Relaxed surfaces of BiAgI4 (P2/c)

Miller indices refer to the conventional cell with roughly a = 7.4 Å, b = 8.7 Å, c = 7.5 Å, beta = 109.7°. A slab's termination, or an adsorbate's site, needn't be the most stable one. Unless it was free, the lattice is the bulk crystal's, which may come from another functional.

A (100) slab (4 Ag, 4 Bi and 16 I atoms), relaxed in r2SCAN+D4:
24
Lattice="7.5274 0 0 0 8.7673 0 0 0 25.0787" pbc="T T F"
I 4.396 1.124 7.213
I 0.632 7.643 7.213
I 0.604 3.282 7.27
I 4.368 5.486 7.27
Bi 1.883 1.214 9.022
Ag 5.642 3.357 9.031
Ag 1.878 5.41 9.031
Bi 5.647 7.553 9.022
I 6.9 1.12 10.826
I 3.152 3.281 10.792
I 6.915 5.487 10.792
I 3.136 7.647 10.826
I 1.98 1.12 14.253
I 5.728 3.281 14.287
I 1.965 5.487 14.287
I 5.744 7.647 14.253
Ag 3.238 3.357 16.048
Ag 7.002 5.41 16.048
Bi 6.997 1.214 16.056
Bi 3.233 7.553 16.056
I 0.748 3.282 17.809
I 4.512 5.486 17.809
I 4.484 1.124 17.866
I 0.721 7.643 17.866

A (010) slab (4 Ag, 4 Bi and 16 I atoms), relaxed in r2SCAN+D4:
24
Lattice="7.5274 0 0 2.4112 7.0187 0 0 0 29.945" pbc="T T F"
I 4.148 1.543 7.162
I 2.026 5.476 7.162
Ag 1.882 0 7.832
Bi 5.646 0 9.241
I 8.055 1.932 9.593
I 5.648 5.086 9.593
I 4.405 1.771 11.678
I 9.297 5.248 11.678
Bi 1.882 0 11.842
Ag 5.646 0 13.858
I 0.654 1.76 13.911
I 5.521 5.258 13.911
I 4.418 1.76 16.034
I 9.285 5.258 16.034
Ag 1.882 0 16.087
Bi 5.646 0 18.103
I 0.641 1.771 18.267
I 5.534 5.248 18.267
I 4.291 1.932 20.352
I 1.884 5.086 20.352
Bi 1.882 0 20.704
Ag 5.646 0 22.113
I 7.912 1.543 22.783
I 5.79 5.476 22.783

A (111) slab (6 Ag, 6 Bi and 24 I atoms), relaxed in r2SCAN+D4 with the first 14 atoms held:
36
Lattice="11.5555 0 0 6.4742 10.3016 0 0 0 27.1128" pbc="T T F"
I 12.688 8.241 11.121
I 5.342 2.06 12.1
I 8.573 7.196 12.094
Ag 10.249 9.745 12.129
I 1.265 1.042 13.1
I 4.463 6.097 13.065
Bi 6.171 8.677 13.123
I 8.663 0.024 14.048
I 11.861 5.079 14.013
Bi 13.43 7.746 13.99
I 7.784 4.061 15.012
Ag 9.352 6.678 14.984
I 11.027 9.227 15.019
I 6.913 8.181 15.992
I 10.781 2.424 7.388
I 6.679 0.674 8.113
Ag 8.349 2.885 8.829
I 6.35 4.959 8.871
I 2.735 0.014 9.149
Bi 4.619 2.584 9.342
Bi 11.841 1.715 10.081
I 13.64 4.222 10.133
I 16.768 9.284 10.102
Ag 7.888 0.554 10.945
I 9.47 3.108 11.446
I 3.657 3.013 15.667
Ag 5.239 5.568 16.168
I 11.042 1.899 16.98
Bi 12.84 4.406 17.032
I 14.387 7.138 17.01
Bi 8.507 3.537 17.771
I 10.391 6.107 17.964
I 6.777 1.162 18.242
Ag 4.777 3.236 18.284
I 6.447 5.447 19
I 2.345 3.697 19.724

A (110) slab (4 Ag, 4 Bi and 16 I atoms), relaxed in r2SCAN+D4 with the first 9 atoms held:
24
Lattice="7.5274 0 0 2.4112 11.2307 0 0 0 25.4776" pbc="T T F"
I 8.135 3.668 11.34
Bi 1.882 0.949 11.42
I 5.542 9.228 11.363
I 4.371 5.379 12.709
Ag 5.646 2.622 12.76
I 9.306 10.984 12.768
Ag 1.882 4.222 14.041
I 8.16 7.091 14.032
I 3.156 1.465 14.091
I 6.864 9.841 7.163
I 5.068 5.421 8.181
I 0.642 0.287 8.556
Ag 5.378 8.062 8.763
Ag 7.312 5.985 9.519
Bi 8.12 10.311 9.812
I 4.402 1.982 9.974
I 1.911 7.575 10.026
I 6.94 3.165 15.43
Bi 5.521 5.841 15.486
I 4.355 8.787 15.459
Bi 9.215 7.892 16.66
I 8.18 10.523 16.801
I 3.117 4.77 16.871
I 6.89 6.529 18.228
